Relaxed surfaces of Ag2ZnSiS4 (I-4)

Miller indices refer to the conventional cell with roughly a = 5.8 Å, c = 9.8 Å. A slab's termination, or an adsorbate's site, needn't be the most stable one. Unless it was free, the lattice is the bulk crystal's, which may come from another functional.

A (101) slab (6 Ag, 12 S, 3 Si and 3 Zn atoms), relaxed in r2SCAN+rVV10 with the first 8 atoms held:
24
Lattice="5.6853 0 0 -2.8426 5.8094 0 0 0 28.3934" pbc="T T F"
S -1.516 3.358 12.158
Zn 0 1.637 12.517
S 1.688 5.548 13.19
Si 2.843 3.846 13.756
S 1.516 2.228 14.172
Ag 2.843 0.246 14.996
S -1.688 4.25 15.504
Ag 0 2.455 16.235
S 1.402 0.225 7.248
S -1.129 2.323 8.02
Zn -0.233 4.401 8.178
Si 0.073 0.736 8.754
S 1.656 4.873 9.352
Ag 3.043 2.813 9.894
S 1.147 1.258 10.575
Ag -0.024 5.276 11.189
S 4.149 0.591 17.181
Zn 2.811 4.648 17.404
S 1.678 2.748 18.187
Si 2.84 1.056 18.797
S -1.26 5.13 19.087
Ag -0.285 2.886 19.634
Ag 5.504 0.161 20.397
S 3.601 1.518 20.732

A (101) slab (12 Ag, 24 S, 6 Si and 6 Zn atoms), relaxed in r2SCAN+rVV10 with the first 18 atoms held:
48
Lattice="6.4676 0 0 -1.47 10.2134 0 0 0 29.2745" pbc="T T F"
Ag 0.735 2.805 12.158
Ag 3.234 7.912 12.158
S -0.286 4.993 13.039
S 2.213 10.1 13.039
Zn 3.969 4.387 13.398
Zn 0 9.494 13.398
S 0.273 1.152 14.071
S 2.771 6.259 14.071
Si 4.704 0.863 14.637
Si 0.735 5.97 14.637
S 3.833 2.766 15.054
S -0.135 7.872 15.054
Ag 1.47 2.445 15.877
Ag 3.969 7.552 15.877
S 0.59 4.755 16.385
S 3.089 9.862 16.385
Ag 4.704 4.028 17.116
Ag 0.735 9.134 17.116
S 2.056 4.144 7.971
S 4.73 8.961 7.96
Ag 2.911 1.965 8.222
S 5.133 5.211 8.865
Zn 2.914 8.337 9.036
S 1.293 9.978 8.999
Zn 0.135 3.505 9.055
Si -0.772 9.812 9.605
Si 3.208 4.821 9.666
S -0.168 1.535 10.101
S 2.199 6.62 10.227
Ag 3.887 1.161 10.904
Ag -0.282 6.255 10.896
S 3.116 3.53 11.35
S -0.894 8.667 11.384
S 3.638 6.192 17.918
S 1.229 1.127 18.009
Zn 5.501 0.497 18.385
Zn 1.502 5.532 18.479
S 0.197 7.4 18.932
S 4.285 2.353 18.99
Si 4.645 7.038 19.641
Si 2.253 2.11 19.669
S 3.688 8.986 19.895
S 1.444 3.994 20.149
Ag 5.424 4.054 20.379
Ag 1.236 9.055 20.394
Ag -1.22 10.18 21.211
S 4.471 6.056 21.404
S 2.332 1.052 21.505

A (213) slab (12 Ag, 24 S, 6 Si and 6 Zn atoms), relaxed in r2SCAN+rVV10 with the first 19 atoms held:
48
Lattice="6.4676 0 0 2.4988 12.4647 0 0 0 27.7207" pbc="T T F"
S 6.74 4.284 11.706
Zn 1.47 2.298 11.832
S 3.833 6.154 11.965
Si 4.704 4.243 12.34
S 7.058 8.509 12.395
Ag 1.47 6.188 12.848
S 3.683 10.491 13.294
Ag 4.704 8.133 13.356
S 6.74 12.063 13.737
Zn 7.938 10.078 13.864
S 1.335 1.469 13.997
S 4.559 3.824 14.427
Si 4.704 12.023 14.371
Ag 5.439 1.503 14.879
S 1.184 5.805 15.325
Ag 2.205 3.448 15.387
S 4.241 7.378 15.769
Zn 5.439 5.393 15.895
S 7.802 9.249 16.028
S 2.407 11.999 7.277
S 2.853 1.198 7.527
S 6.526 3.06 7.664
Si 0.827 1.159 8.227
Zn 6.833 12.086 8.153
Ag 4.391 2.674 8.844
S 6.198 7.388 9.132
Ag 6.634 4.898 9.231
S 2.711 8.963 9.459
S 6.269 10.772 9.971
Zn 4.194 7.435 10.134
Si 7.226 8.879 10.274
S 0.662 0.746 10.381
Ag 3.835 10.812 10.72
Ag 4.754 0.351 11.236
S 3.669 2.756 11.237
Si 2.209 7.328 16.474
Ag 5.394 9.352 16.505
S 4.57 11.663 16.499
Ag 8.565 11.387 16.947
S 5.117 1.115 17.387
Zn 2.897 1.101 17.467
S 1.589 2.825 17.866
S 5.101 4.477 18.012
Ag 2.735 4.859 18.632
S 2.219 7.304 18.59
Si 6.03 2.605 18.721
Ag 6.657 6.09 18.749
S 5.882 2.314 20.656

A (112) slab (8 Ag, 16 S, 4 Si and 4 Zn atoms), relaxed in r2SCAN+rVV10 with the first 12 atoms held:
32
Lattice="6.4676 0 0 0 8.0402 0 0 0 26.8179" pbc="T T F"
Zn 3.969 0 11.195
Si 0.735 2.01 11.195
Ag 3.969 4.02 11.195
Ag 0.735 6.03 11.195
S 0.59 2.131 13.32
S 3.833 7.785 13.498
S 3.683 4.276 13.688
S 0.273 5.909 13.72
Ag 1.47 0 14.344
Ag 4.704 2.01 14.344
Zn 1.47 4.02 14.344
Si 4.704 6.03 14.344
S 2.534 7.64 6.951
S 5.341 5.841 7.247
S 2.355 4.184 7.344
Si 3.344 5.992 7.996
Ag 2.7 1.768 8.064
Ag 0.417 7.6 8.23
Zn 0.34 4.494 8.269
S 3.133 6.148 10.15
S 6.306 3.754 10.358
S 6.162 0.287 10.483
S 2.772 1.9 10.611
S 4.57 6.194 16.479
S 1.365 3.795 16.625
S 1.185 0.319 16.857
S 4.127 1.966 16.897
Zn 5.44 0.2 16.976
Ag 2.068 6.094 17.042
Ag 5.455 3.963 17.127
Si 2.119 2.09 17.792
S 1.922 2.297 19.73
